Relaxed structures from a DFT study of these cases:
- a single Ru adatom on hydroxylated α-Al2O3(0001), with 15.3 bridging OH per nm²
- a 2-atom Ru cluster on hydroxylated α-Al2O3(0001), with 15.3 bridging OH per nm²
- a 3-atom Ru cluster on hydroxylated α-Al2O3(0001), with 15.3 bridging OH per nm²
- a 4-atom Ru cluster on hydroxylated α-Al2O3(0001), with 15.3 bridging OH per nm²
- a 5-atom Ru cluster on hydroxylated α-Al2O3(0001), with 15.3 bridging OH per nm²
- a 6-atom Ru cluster on hydroxylated α-Al2O3(0001), with 15.3 bridging OH per nm²

They can include metastable forms and reference structures, such as a clean host or a free molecule. Learned potentials proposed many of the starting structures, and made any amorphous part.

A slab (Al49H21O84Ru5, net moment 2 μB), relaxed in r2SCAN+rVV10 with the first 35 atoms held:
159
Lattice="12.5758 0 0 -6.2879 10.891 0 0 0 26" pbc="T T F"
Al 0.001 0 2
Al 8.085 1.556 2
Al 3.594 3.112 2
Al -0.897 4.668 2
Al 7.187 6.224 2
Al 2.696 7.78 2
Al -1.796 9.336 2
O 11.002 0.59 2.137
O 1.299 1.069 2.137
O 3.871 1.453 2.137
O 6.511 2.146 2.137
O 9.383 2.625 2.137
O -0.621 3.009 2.137
O 2.019 3.702 2.137
O 4.892 4.181 2.137
O 7.464 4.565 2.137
O -2.472 5.258 2.137
O 0.401 5.737 2.137
O 2.972 6.121 2.137
O 5.612 6.814 2.137
O -4.091 7.293 2.137
O -1.519 7.677 2.137
O 1.121 8.369 2.137
O 3.994 8.848 2.137
O 6.565 9.233 2.137
O -3.37 9.925 2.137
O -0.498 10.404 2.137
O 2.074 10.788 2.137
Al 5.39 1.038 3.002
Al 0.899 2.594 3.002
Al 8.984 4.149 3.002
Al 4.492 5.705 3.002
Al 0.001 7.261 3.002
Al -4.49 8.817 3.002
Al 3.594 10.373 3.002
Al 2.695 0.518 3.284
Al 10.781 2.074 3.282
Al 6.29 3.629 3.28
Al 1.796 5.187 3.281
Al -2.693 6.743 3.281
Al 5.391 8.3 3.281
Al 0.898 9.854 3.279
O 4.274 0.067 4.282
O 6.787 0.559 4.275
O 9.599 0.932 4.278
O -0.214 1.621 4.284
O 2.297 2.116 4.282
O 5.105 2.491 4.28
O 7.87 3.176 4.278
O 10.384 3.67 4.278
O 0.617 4.044 4.281
O 3.377 4.733 4.282
O 5.889 5.229 4.28
O 8.702 5.601 4.275
O -1.114 6.288 4.279
O 1.4 6.781 4.275
O 4.209 7.154 4.281
O 6.968 7.843 4.284
O -3.094 8.339 4.28
O -0.287 8.712 4.276
O 2.478 9.402 4.273
O 4.995 9.894 4.279
O -4.777 10.267 4.283
Al 3.593 3.112 5.148
Al 7.192 6.22 5.139
Al 2.692 7.783 5.14
Al 0.001 -0.001 5.161
Al 8.087 1.553 5.15
Al -0.895 4.666 5.154
Al -1.797 9.334 5.158
Al 5.386 1.032 5.61
Al 0.897 2.59 5.62
Al 8.991 4.145 5.611
Al 4.489 5.711 5.606
Al -0.01 7.264 5.608
Al -4.49 8.82 5.618
Al 3.591 10.377 5.612
O 7.463 4.786 6.446
O 1.301 8.26 6.45
O 3.802 8.741 6.449
O 8.357 0.121 6.458
O 11.192 0.473 6.47
O 1.117 0.96 6.476
O 3.869 1.677 6.466
O 6.693 2.031 6.458
O 9.202 2.514 6.462
O -0.618 3.232 6.471
O 2.206 3.594 6.482
O 4.704 4.084 6.473
O -2.285 5.146 6.466
O 0.211 5.631 6.46
O 2.967 6.332 6.468
O 5.793 6.7 6.491
O 8.301 7.189 6.471
O -1.523 7.901 6.464
O 6.567 9.445 6.479
O -3.186 9.814 6.472
O -0.686 10.297 6.463
Al 2.697 0.51 7.411
Al 10.785 2.068 7.4
Al 6.296 3.612 7.367
Al 1.767 5.191 7.389
Al -2.674 6.744 7.409
Al 5.379 8.311 7.386
Al 0.894 9.857 7.392
Al 12.562 0.018 7.743
Al 8.068 1.57 7.724
Al 3.583 3.101 7.713
Al -0.922 4.681 7.729
Al 7.214 6.236 7.69
Al 2.646 7.799 7.694
Al -1.818 9.355 7.735
H 3.945 5.287 8.464
O 6.926 0.452 8.591
O 9.605 1.093 8.566
O -0.425 1.54 8.632
O 2.453 2.011 8.622
O 5.123 2.693 8.58
O 7.674 3.105 8.6
O -2.052 3.553 8.603
H 8.442 3.701 8.63
O 0.627 4.226 8.59
O 3.21 4.668 8.631
O 6.119 5.111 8.624
O 8.729 5.768 8.559
O -1.306 6.208 8.622
O 1.547 6.668 8.595
O 4.192 7.374 8.572
O -2.95 8.224 8.61
O -0.273 8.879 8.56
O 2.268 9.319 8.607
O 5.144 9.773 8.603
H 3.012 9.944 8.639
O -4.765 10.433 8.585
O -2.216 10.879 8.627
H 4.826 0.599 8.671
H 0.323 2.158 8.683
H -0.549 6.817 8.652
O 6.729 7.699 8.688
H 7.468 8.322 8.811
H 6.57 4.686 9.376
H 7.242 0.206 9.464
H 9.775 1.309 9.483
H 2.808 1.758 9.479
H 5.232 2.97 9.499
H -1.715 3.3 9.466
H 0.741 4.545 9.49
H 8.831 5.959 9.494
H 1.859 6.492 9.5
H 4.112 7.787 9.467
H -2.615 7.959 9.47
H -0.085 9.066 9.48
H 5.413 9.51 9.489
H -4.601 10.662 9.5
Ru 5.431 6.416 10.426
Ru 3.643 5.049 10.811
Ru 6.324 5.796 12.446
Ru 4.097 6.862 12.431
Ru 4.543 4.46 12.813

A slab (Al49H21O84Ru5, net moment 2 μB), relaxed in r2SCAN+rVV10 with the first 35 atoms held:
159
Lattice="12.5758 0 0 -6.2879 10.891 0 0 0 26" pbc="T T F"
Al 0.001 0 2
Al 8.085 1.556 2
Al 3.594 3.112 2
Al -0.897 4.668 2
Al 7.187 6.224 2
Al 2.696 7.78 2
Al -1.796 9.336 2
O 11.002 0.59 2.137
O 1.299 1.069 2.137
O 3.871 1.453 2.137
O 6.511 2.146 2.137
O 9.383 2.625 2.137
O -0.621 3.009 2.137
O 2.019 3.702 2.137
O 4.892 4.181 2.137
O 7.464 4.565 2.137
O -2.472 5.258 2.137
O 0.401 5.737 2.137
O 2.972 6.121 2.137
O 5.612 6.814 2.137
O -4.091 7.293 2.137
O -1.519 7.677 2.137
O 1.121 8.369 2.137
O 3.994 8.848 2.137
O 6.565 9.233 2.137
O -3.37 9.925 2.137
O -0.498 10.404 2.137
O 2.074 10.788 2.137
Al 5.39 1.038 3.002
Al 0.899 2.594 3.002
Al 8.984 4.149 3.002
Al 4.492 5.705 3.002
Al 0.001 7.261 3.002
Al -4.49 8.817 3.002
Al 3.594 10.373 3.002
Al 2.696 0.519 3.283
Al 10.779 2.072 3.281
Al 6.288 3.63 3.283
Al 1.8 5.187 3.28
Al -2.696 6.745 3.279
Al 5.39 8.299 3.283
Al 0.899 9.855 3.283
O 4.275 0.065 4.281
O 6.788 0.559 4.283
O 9.596 0.936 4.282
O -0.217 1.622 4.282
O 2.296 2.116 4.278
O 5.107 2.488 4.281
O 7.869 3.176 4.285
O 10.379 3.671 4.278
O 0.614 4.045 4.274
O 3.378 4.732 4.28
O 5.892 5.225 4.279
O 8.697 5.599 4.282
O -1.113 6.29 4.275
O 1.402 6.785 4.276
O 4.211 7.155 4.279
O 6.97 7.846 4.28
O -3.092 8.338 4.279
O -0.283 8.712 4.28
O 2.48 9.401 4.282
O 4.992 9.895 4.278
O -4.776 10.268 4.28
Al -0.897 4.668 5.126
Al 8.083 1.552 5.159
Al 3.596 3.11 5.156
Al 7.18 6.224 5.154
Al 2.703 7.778 5.155
Al -1.797 9.338 5.157
Al 6.288 10.889 5.157
Al 5.385 1.037 5.622
Al 0.901 2.59 5.611
Al 8.973 4.151 5.606
Al 4.493 5.704 5.617
Al 0.01 7.268 5.599
Al -4.499 8.823 5.613
Al 3.59 10.369 5.616
O 8.362 0.121 6.47
O 11.181 0.479 6.468
O 1.106 0.964 6.469
O 3.861 1.673 6.464
O 6.696 2.033 6.482
O 9.19 2.529 6.48
O -0.628 3.233 6.455
O 2.201 3.592 6.464
O 4.704 4.072 6.467
O 7.463 4.779 6.479
O -2.276 5.162 6.459
O 0.232 5.631 6.45
O 2.977 6.346 6.466
O 5.803 6.696 6.469
O 8.295 7.18 6.458
O -1.516 7.898 6.459
O 1.309 8.257 6.465
O 3.814 8.741 6.469
O 6.562 9.457 6.468
O -3.187 9.811 6.468
O -0.686 10.294 6.473
Al -2.705 6.765 7.348
Al 2.69 0.516 7.401
Al 10.771 2.068 7.381
Al 6.271 3.622 7.406
Al 1.823 5.188 7.406
Al 5.403 8.293 7.401
Al 0.902 9.842 7.398
Al 12.547 0.034 7.735
Al 8.056 1.557 7.74
Al 3.555 3.128 7.73
Al -0.849 4.682 7.665
Al 7.183 6.227 7.732
Al 2.686 7.798 7.73
Al -1.822 9.358 7.74
H 9.688 4.151 8.44
H -0.488 6.916 8.483
O 6.925 0.415 8.603
O 9.605 1.133 8.577
O -0.455 1.577 8.613
O 2.419 2.002 8.596
O 5.082 2.644 8.563
O -2.07 3.628 8.584
O 0.633 4.206 8.556
O 3.175 4.656 8.622
O 6.043 5.112 8.605
O 8.761 5.727 8.557
O -1.223 6.268 8.576
O 1.537 6.674 8.588
O 4.224 7.323 8.572
O 6.781 7.75 8.625
O -2.963 8.207 8.571
O -0.28 8.855 8.567
O 2.274 9.313 8.627
O 5.138 9.783 8.609
O -4.781 10.444 8.578
O -2.232 10.872 8.633
H 4.803 0.602 8.666
H 0.299 2.19 8.669
O 7.569 3.023 8.674
H 3.925 5.272 8.652
H 7.527 8.373 8.652
H 3.026 9.927 8.664
H 8.154 3.622 9.142
H 7.259 0.163 9.467
H 9.815 1.316 9.495
H 2.739 1.767 9.47
H 5.283 2.821 9.481
H 0.688 4.394 9.501
H 6.287 4.91 9.51
H 8.948 5.914 9.503
H 1.786 6.429 9.484
H 4.378 7.552 9.489
H -2.785 7.95 9.488
H -0.104 9.043 9.491
H 5.485 9.533 9.469
H -4.603 10.666 9.492
Ru -1.375 6.026 10.73
Ru -1.853 3.821 10.776
Ru -3.01 5.287 12.371
Ru -0.684 5.922 12.908
Ru -1.183 3.717 12.953

A slab (Al49H21O84Ru5), relaxed in PBEsol with the first 35 atoms held:
159
Lattice="12.5758 0 0 -6.2879 10.891 0 0 0 26" pbc="T T F"
Al 0.001 0 2
Al 8.085 1.556 2
Al 3.594 3.112 2
Al -0.897 4.668 2
Al 7.187 6.224 2
Al 2.696 7.78 2
Al -1.796 9.336 2
O 11.002 0.59 2.137
O 1.299 1.069 2.137
O 3.871 1.453 2.137
O 6.511 2.146 2.137
O 9.383 2.625 2.137
O -0.621 3.009 2.137
O 2.019 3.702 2.137
O 4.892 4.181 2.137
O 7.464 4.565 2.137
O -2.472 5.258 2.137
O 0.401 5.737 2.137
O 2.972 6.121 2.137
O 5.612 6.814 2.137
O -4.091 7.293 2.137
O -1.519 7.677 2.137
O 1.121 8.369 2.137
O 3.994 8.848 2.137
O 6.565 9.233 2.137
O -3.37 9.925 2.137
O -0.498 10.404 2.137
O 2.074 10.788 2.137
Al 5.39 1.038 3.002
Al 0.899 2.594 3.002
Al 8.984 4.149 3.002
Al 4.492 5.705 3.002
Al 0.001 7.261 3.002
Al -4.49 8.817 3.002
Al 3.594 10.373 3.002
Al 2.695 0.518 3.296
Al 10.781 2.075 3.293
Al 6.286 3.629 3.291
Al 1.797 5.188 3.293
Al -2.691 6.744 3.29
Al 5.39 8.3 3.292
Al 0.898 9.853 3.294
O 4.274 0.064 4.292
O 6.786 0.556 4.291
O 9.6 0.938 4.296
O -0.219 1.623 4.296
O 2.294 2.11 4.287
O 5.108 2.486 4.288
O 7.869 3.174 4.288
O 10.38 3.664 4.287
O 0.614 4.041 4.287
O 3.373 4.738 4.284
O 5.886 5.228 4.284
O 8.702 5.597 4.284
O -1.111 6.291 4.286
O 1.402 6.785 4.286
O 4.212 7.16 4.288
O 6.97 7.848 4.284
O -3.093 8.334 4.289
O -0.279 8.713 4.289
O 2.48 9.409 4.293
O 4.993 9.895 4.294
O -4.775 10.265 4.293
Al 7.187 6.224 5.143
Al 0.002 0 5.176
Al 8.08 1.554 5.162
Al 3.589 3.111 5.161
Al -0.896 4.666 5.16
Al 2.698 7.785 5.169
Al -1.793 9.331 5.174
Al 5.379 1.028 5.63
Al 0.893 2.588 5.631
Al 8.983 4.148 5.612
Al 4.489 5.715 5.619
Al 0.009 7.265 5.623
Al -4.491 8.814 5.624
Al 3.595 10.382 5.63
O 8.362 0.13 6.49
O 11.183 0.484 6.503
O 1.113 0.953 6.485
O 3.863 1.671 6.485
O 6.69 2.032 6.495
O 9.191 2.542 6.52
O -0.622 3.236 6.5
O 2.199 3.587 6.481
O 4.68 4.071 6.456
O 7.435 4.753 6.454
O -2.267 5.142 6.461
O 0.247 5.63 6.471
O 2.983 6.357 6.478
O 5.81 6.726 6.478
O 8.294 7.168 6.474
O -1.517 7.9 6.474
O 1.311 8.261 6.492
O 3.808 8.75 6.487
O 6.569 9.441 6.504
O -3.184 9.804 6.486
O -0.684 10.294 6.494
Al 2.697 0.502 7.422
Al 6.209 3.615 7.39
Al 1.836 5.197 7.415
Al -2.669 6.73 7.388
Al 5.378 8.307 7.408
Al 0.894 9.849 7.427
Al 10.789 2.089 7.456
Al 8.07 1.558 7.739
Al -0.826 4.707 7.741
Al 7.174 6.195 7.7
Al -0.018 0.036 7.769
Al 3.537 3.114 7.753
Al 2.683 7.81 7.764
Al -1.829 9.333 7.774
H 9.775 4.241 8.524
O 8.748 5.613 8.486
O 9.602 1.161 8.644
O 2.42 1.978 8.644
O 5.078 2.646 8.61
H 8.166 3.91 8.607
O 0.68 4.193 8.59
O 3.199 4.663 8.642
O 5.997 5.111 8.551
H 3.997 5.246 8.638
O -1.293 6.223 8.614
O 1.566 6.668 8.645
O 4.25 7.326 8.588
O -2.994 8.178 8.592
H 7.645 8.366 8.641
O -0.274 8.857 8.6
O 5.149 9.765 8.634
O -4.766 10.407 8.601
O 6.934 0.452 8.652
H 4.826 0.595 8.706
O -0.429 1.569 8.654
H 0.326 2.2 8.711
O 7.604 3.092 8.69
O -2.009 3.663 8.719
H -0.574 6.895 8.68
O 2.278 9.339 8.66
H 3.044 9.959 8.696
O -2.226 10.864 8.668
O 6.881 7.727 8.756
H 7.346 0.145 9.479
H 9.752 1.523 9.54
H 2.837 1.689 9.473
H 5.227 3.017 9.499
H 0.811 4.425 9.52
H 6.203 5.052 9.537
H 8.801 5.853 9.481
H 1.97 6.357 9.472
H 4.424 7.478 9.53
H -2.868 7.878 9.52
H -0.123 9.086 9.528
H 5.464 9.527 9.521
H -4.581 10.646 9.52
Ru 7.318 6.927 10.762
Ru 7.826 3.203 10.85
Ru 9.889 4.112 10.909
Ru 6.913 4.947 11.834
Ru 9.115 5.964 11.831

A slab (Al49H21O84Ru5), relaxed in rev-vdW-DF2 with the first 35 atoms held:
159
Lattice="12.5758 0 0 -6.2879 10.891 0 0 0 26" pbc="T T F"
Al 0.001 0 2
Al 8.085 1.556 2
Al 3.594 3.112 2
Al -0.897 4.668 2
Al 7.187 6.224 2
Al 2.696 7.78 2
Al -1.796 9.336 2
O 11.002 0.59 2.137
O 1.299 1.069 2.137
O 3.871 1.453 2.137
O 6.511 2.146 2.137
O 9.383 2.625 2.137
O -0.621 3.009 2.137
O 2.019 3.702 2.137
O 4.892 4.181 2.137
O 7.464 4.565 2.137
O -2.472 5.258 2.137
O 0.401 5.737 2.137
O 2.972 6.121 2.137
O 5.612 6.814 2.137
O -4.091 7.293 2.137
O -1.519 7.677 2.137
O 1.121 8.369 2.137
O 3.994 8.848 2.137
O 6.565 9.233 2.137
O -3.37 9.925 2.137
O -0.498 10.404 2.137
O 2.074 10.788 2.137
Al 5.39 1.038 3.002
Al 0.899 2.594 3.002
Al 8.984 4.149 3.002
Al 4.492 5.705 3.002
Al 0.001 7.261 3.002
Al -4.49 8.817 3.002
Al 3.594 10.373 3.002
Al 2.695 0.518 3.304
Al 10.781 2.075 3.302
Al 6.287 3.629 3.299
Al 1.797 5.188 3.301
Al -2.691 6.744 3.299
Al 5.39 8.301 3.3
Al 0.898 9.853 3.303
O 4.274 0.063 4.302
O 6.788 0.556 4.301
O 9.599 0.939 4.306
O -0.219 1.621 4.304
O 2.296 2.11 4.296
O 5.107 2.488 4.298
O 7.867 3.174 4.299
O 10.381 3.664 4.298
O 0.615 4.043 4.296
O 3.372 4.737 4.294
O 5.888 5.227 4.293
O 8.701 5.599 4.294
O -1.112 6.289 4.297
O 1.403 6.785 4.297
O 4.211 7.162 4.298
O 6.969 7.847 4.293
O -3.092 8.334 4.298
O -0.28 8.714 4.299
O 2.478 9.408 4.303
O 4.994 9.895 4.303
O -4.775 10.266 4.303
Al 0.002 0 5.19
Al 8.08 1.554 5.178
Al 3.589 3.112 5.175
Al -0.895 4.665 5.177
Al 7.187 6.224 5.156
Al 2.697 7.785 5.184
Al -1.793 9.331 5.187
Al 5.379 1.029 5.646
Al 0.894 2.588 5.646
Al 8.984 4.148 5.629
Al 4.487 5.715 5.635
Al 0.008 7.263 5.641
Al -4.491 8.815 5.64
Al 3.595 10.383 5.647
O 8.361 0.129 6.512
O 11.184 0.485 6.52
O 1.117 0.952 6.506
O 3.863 1.669 6.507
O 6.688 2.035 6.518
O 9.191 2.541 6.54
O -0.619 3.231 6.515
O 2.199 3.589 6.5
O 4.683 4.072 6.475
O 7.44 4.755 6.479
O -2.272 5.144 6.485
O 0.243 5.63 6.496
O 2.98 6.354 6.5
O 5.807 6.727 6.497
O 8.297 7.172 6.496
O -1.516 7.897 6.497
O 1.309 8.263 6.512
O 3.809 8.75 6.507
O 6.567 9.438 6.524
O -3.185 9.806 6.507
O -0.682 10.295 6.514
Al 2.698 0.503 7.449
Al 6.211 3.617 7.412
Al 1.831 5.196 7.443
Al -2.669 6.729 7.417
Al 5.375 8.306 7.435
Al 10.79 2.09 7.482
Al 0.895 9.851 7.454
Al 7.173 6.203 7.723
Al -0.017 0.032 7.794
Al 8.071 1.561 7.768
Al 3.537 3.115 7.778
Al -0.837 4.695 7.771
Al 2.681 7.809 7.79
Al -1.826 9.335 7.798
O 8.738 5.635 8.534
O 5.08 2.65 8.639
H 8.171 3.908 8.633
O 0.677 4.195 8.619
H 9.78 4.184 8.612
O 5.997 5.116 8.571
O 4.244 7.325 8.622
O -2.987 8.184 8.626
O -0.275 8.862 8.633
O -4.766 10.404 8.631
O 6.93 0.46 8.68
H 4.825 0.593 8.749
O 9.603 1.149 8.67
O -0.424 1.558 8.686
O 2.417 1.983 8.671
O 7.614 3.095 8.729
O -1.991 3.629 8.738
O 3.196 4.661 8.673
H 3.984 5.252 8.682
O -1.299 6.211 8.655
O 1.555 6.674 8.671
H -0.572 6.87 8.728
H 7.625 8.376 8.672
O 2.279 9.337 8.691
O 5.142 9.77 8.66
H 3.037 9.961 8.737
O -2.224 10.863 8.697
H 0.326 2.188 8.758
O 6.868 7.734 8.773
H 7.304 0.173 9.53
H 2.794 1.719 9.525
H 5.211 2.999 9.538
H 8.791 5.875 9.512
H 1.917 6.392 9.527
H 9.78 1.484 9.567
H 0.807 4.401 9.556
H 6.168 5.049 9.554
H 4.403 7.475 9.567
H -2.834 7.913 9.554
H -0.124 9.075 9.565
H 5.416 9.556 9.566
H -4.585 10.623 9.556
Ru 7.224 6.995 10.846
Ru 7.816 3.262 10.924
Ru 9.864 4.23 11.107
Ru 6.804 4.985 11.897
Ru 8.998 6.073 12.007

A slab (Al49H21O84Ru5), relaxed in PBEsol with the first 35 atoms held:
159
Lattice="12.5758 0 0 -6.2879 10.891 0 0 0 26" pbc="T T F"
Al 0.001 0 2
Al 8.085 1.556 2
Al 3.594 3.112 2
Al -0.897 4.668 2
Al 7.187 6.224 2
Al 2.696 7.78 2
Al -1.796 9.336 2
O 11.002 0.59 2.137
O 1.299 1.069 2.137
O 3.871 1.453 2.137
O 6.511 2.146 2.137
O 9.383 2.625 2.137
O -0.621 3.009 2.137
O 2.019 3.702 2.137
O 4.892 4.181 2.137
O 7.464 4.565 2.137
O -2.472 5.258 2.137
O 0.401 5.737 2.137
O 2.972 6.121 2.137
O 5.612 6.814 2.137
O -4.091 7.293 2.137
O -1.519 7.677 2.137
O 1.121 8.369 2.137
O 3.994 8.848 2.137
O 6.565 9.233 2.137
O -3.37 9.925 2.137
O -0.498 10.404 2.137
O 2.074 10.788 2.137
Al 5.39 1.038 3.002
Al 0.899 2.594 3.002
Al 8.984 4.149 3.002
Al 4.492 5.705 3.002
Al 0.001 7.261 3.002
Al -4.49 8.817 3.002
Al 3.594 10.373 3.002
Al 2.695 0.518 3.296
Al 10.781 2.074 3.294
Al 6.29 3.629 3.291
Al 1.796 5.187 3.293
Al -2.693 6.744 3.292
Al 5.391 8.3 3.293
Al 0.898 9.854 3.291
O 4.273 0.069 4.291
O 6.786 0.558 4.285
O 9.602 0.932 4.287
O -0.215 1.622 4.294
O 2.296 2.113 4.293
O 5.108 2.492 4.29
O 7.869 3.178 4.288
O 10.383 3.668 4.287
O 0.62 4.043 4.291
O 3.377 4.734 4.29
O 5.887 5.226 4.289
O 8.704 5.601 4.286
O -1.115 6.29 4.288
O 1.398 6.779 4.283
O 4.212 7.153 4.29
O 6.967 7.846 4.293
O -3.095 8.337 4.289
O -0.285 8.712 4.284
O 2.477 9.404 4.282
O 4.994 9.892 4.289
O -4.774 10.266 4.294
Al 8.088 1.552 5.163
Al 3.594 3.112 5.162
Al -0.895 4.665 5.168
Al 7.19 6.22 5.152
Al 2.692 7.781 5.154
Al -1.796 9.334 5.17
Al -6.287 10.89 5.176
Al 5.386 1.032 5.622
Al 0.898 2.589 5.633
Al 8.991 4.144 5.622
Al 4.488 5.712 5.62
Al -0.009 7.262 5.619
Al -4.49 8.82 5.631
Al 3.591 10.374 5.623
O 8.357 0.122 6.474
O 11.193 0.47 6.49
O 1.117 0.958 6.496
O 3.87 1.679 6.485
O 6.692 2.031 6.481
O 9.202 2.513 6.48
O -0.618 3.231 6.489
O 2.208 3.594 6.504
O 4.706 4.086 6.495
O 7.463 4.786 6.465
O -2.284 5.144 6.485
O 0.208 5.63 6.477
O 2.96 6.329 6.481
O 5.8 6.699 6.507
O 8.306 7.189 6.49
O -1.522 7.903 6.479
O 1.299 8.26 6.466
O 3.799 8.737 6.463
O 6.567 9.443 6.5
O -3.185 9.814 6.493
O -0.686 10.297 6.481
Al 2.698 0.511 7.432
Al 10.786 2.065 7.418
Al 6.297 3.614 7.391
Al 1.764 5.192 7.414
Al -2.667 6.745 7.426
Al 5.374 8.306 7.407
Al 0.896 9.857 7.41
Al 8.066 1.571 7.75
Al 3.584 3.105 7.74
Al 7.221 6.237 7.715
Al 2.64 7.797 7.724
Al 12.559 0.012 7.775
Al -0.924 4.68 7.757
Al -1.818 9.357 7.762
H 3.94 5.332 8.498
O 6.917 0.449 8.625
O 9.607 1.077 8.593
O 5.125 2.69 8.62
O 7.684 3.115 8.634
O 10.518 3.546 8.639
H 8.472 3.713 8.642
O 0.628 4.211 8.621
O 8.742 5.751 8.583
O 1.538 6.662 8.632
O 4.197 7.345 8.574
O -2.949 8.219 8.649
O -0.268 8.864 8.585
O 2.272 9.329 8.636
O 5.129 9.762 8.63
O -4.76 10.414 8.615
H 4.851 0.611 8.691
O -0.421 1.544 8.667
O 2.449 2.006 8.656
H 0.34 2.171 8.7
O 3.215 4.676 8.671
O 6.132 5.112 8.672
O -1.297 6.218 8.653
H -0.517 6.825 8.667
O 6.735 7.696 8.73
H 3.035 9.955 8.651
O -2.21 10.889 8.66
H 7.479 8.339 8.843
H 6.628 4.654 9.393
H 7.294 0.165 9.474
H 9.778 1.333 9.51
H 2.862 1.716 9.488
H 5.212 3.039 9.53
H -1.658 3.256 9.476
H 0.761 4.571 9.515
H 8.843 5.978 9.52
H 1.899 6.459 9.537
H 4.126 7.707 9.523
H -2.54 7.911 9.475
H -0.073 9.083 9.506
H 5.391 9.451 9.517
H -4.601 10.684 9.531
Ru 5.437 6.441 10.438
Ru 3.631 5.116 10.825
Ru 3.993 7.031 12.322
Ru 6.188 6.024 12.541
Ru 4.392 4.718 12.914

A slab (Al49H21O84Ru5), relaxed in rev-vdW-DF2 with the first 35 atoms held:
159
Lattice="12.5758 0 0 -6.2879 10.891 0 0 0 26" pbc="T T F"
Al 0.001 0 2
Al 8.085 1.556 2
Al 3.594 3.112 2
Al -0.897 4.668 2
Al 7.187 6.224 2
Al 2.696 7.78 2
Al -1.796 9.336 2
O 11.002 0.59 2.137
O 1.299 1.069 2.137
O 3.871 1.453 2.137
O 6.511 2.146 2.137
O 9.383 2.625 2.137
O -0.621 3.009 2.137
O 2.019 3.702 2.137
O 4.892 4.181 2.137
O 7.464 4.565 2.137
O -2.472 5.258 2.137
O 0.401 5.737 2.137
O 2.972 6.121 2.137
O 5.612 6.814 2.137
O -4.091 7.293 2.137
O -1.519 7.677 2.137
O 1.121 8.369 2.137
O 3.994 8.848 2.137
O 6.565 9.233 2.137
O -3.37 9.925 2.137
O -0.498 10.404 2.137
O 2.074 10.788 2.137
Al 5.39 1.038 3.002
Al 0.899 2.594 3.002
Al 8.984 4.149 3.002
Al 4.492 5.705 3.002
Al 0.001 7.261 3.002
Al -4.49 8.817 3.002
Al 3.594 10.373 3.002
Al 2.695 0.518 3.304
Al 10.781 2.074 3.302
Al 6.29 3.629 3.299
Al 1.796 5.187 3.3
Al -2.693 6.743 3.3
Al 5.391 8.3 3.301
Al 0.897 9.854 3.299
O 4.272 0.067 4.301
O 6.787 0.557 4.294
O 9.601 0.933 4.297
O -0.216 1.622 4.304
O 2.298 2.114 4.302
O 5.107 2.492 4.299
O 7.868 3.177 4.297
O 10.385 3.668 4.298
O 0.619 4.044 4.301
O 3.375 4.734 4.301
O 5.889 5.226 4.299
O 8.704 5.603 4.295
O -1.116 6.288 4.299
O 1.4 6.779 4.293
O 4.21 7.155 4.3
O 6.966 7.844 4.304
O -3.094 8.336 4.3
O -0.286 8.713 4.295
O 2.476 9.403 4.291
O 4.995 9.892 4.299
O -4.775 10.268 4.303
Al 0.001 -0.001 5.189
Al 8.086 1.553 5.178
Al 3.594 3.112 5.176
Al -0.895 4.665 5.183
Al 7.191 6.22 5.167
Al 2.692 7.783 5.166
Al -1.796 9.333 5.185
Al 5.386 1.032 5.639
Al 0.898 2.59 5.649
Al 8.991 4.145 5.639
Al 4.488 5.71 5.636
Al -0.01 7.262 5.636
Al -4.491 8.819 5.647
Al 3.59 10.377 5.639
O 8.356 0.12 6.497
O 11.191 0.474 6.51
O 1.119 0.959 6.516
O 3.867 1.675 6.505
O 6.692 2.032 6.498
O 9.204 2.514 6.502
O -0.619 3.23 6.51
O 2.206 3.595 6.524
O 4.706 4.083 6.512
O 7.462 4.785 6.484
O -2.286 5.146 6.506
O 0.212 5.63 6.499
O 2.964 6.33 6.506
O 5.793 6.703 6.529
O 8.303 7.189 6.513
O -1.524 7.899 6.503
O 1.298 8.262 6.487
O 3.802 8.741 6.484
O 6.566 9.443 6.519
O -3.187 9.815 6.513
O -0.685 10.297 6.503
Al 10.786 2.067 7.447
Al 6.297 3.614 7.416
Al 1.77 5.191 7.441
Al 5.376 8.31 7.431
Al 0.894 9.857 7.438
Al 2.697 0.51 7.458
Al -2.673 6.742 7.454
Al 7.21 6.234 7.744
Al 2.642 7.798 7.745
Al 12.561 0.017 7.798
Al 8.067 1.571 7.777
Al 3.583 3.103 7.766
Al -0.92 4.681 7.784
Al -1.82 9.355 7.789
H 3.973 5.298 8.538
O 9.607 1.079 8.625
O 5.124 2.675 8.64
O 0.633 4.212 8.65
O 8.731 5.751 8.616
O 4.193 7.364 8.623
O -0.27 8.864 8.618
O -4.763 10.416 8.645
O 6.915 0.452 8.653
H 4.843 0.611 8.731
O -0.419 1.544 8.697
O 2.443 2.011 8.683
H 0.338 2.17 8.743
O 7.678 3.11 8.664
O 10.516 3.553 8.667
H 8.454 3.716 8.692
O 3.226 4.673 8.701
O 6.099 5.112 8.676
O -1.301 6.214 8.686
O 1.537 6.668 8.656
H -0.53 6.826 8.713
O -2.958 8.222 8.676
O 2.273 9.325 8.667
O 5.13 9.773 8.66
H 3.028 9.956 8.694
O -2.211 10.885 8.69
O 6.735 7.702 8.758
H 7.482 8.337 8.873
H 7.254 0.195 9.525
H 9.775 1.313 9.549
H 2.819 1.744 9.539
H -1.702 3.289 9.529
H 6.539 4.695 9.452
H 4.108 7.794 9.528
H -2.588 7.94 9.528
H -0.081 9.069 9.544
H 5.231 2.971 9.563
H 0.757 4.538 9.558
H 8.838 5.957 9.557
H 1.86 6.478 9.57
H 5.395 9.496 9.556
H -4.603 10.668 9.566
Ru 5.42 6.49 10.521
Ru 3.651 5.081 10.901
Ru 4.006 6.951 12.487
Ru 6.26 5.994 12.59
Ru 4.5 4.606 12.956
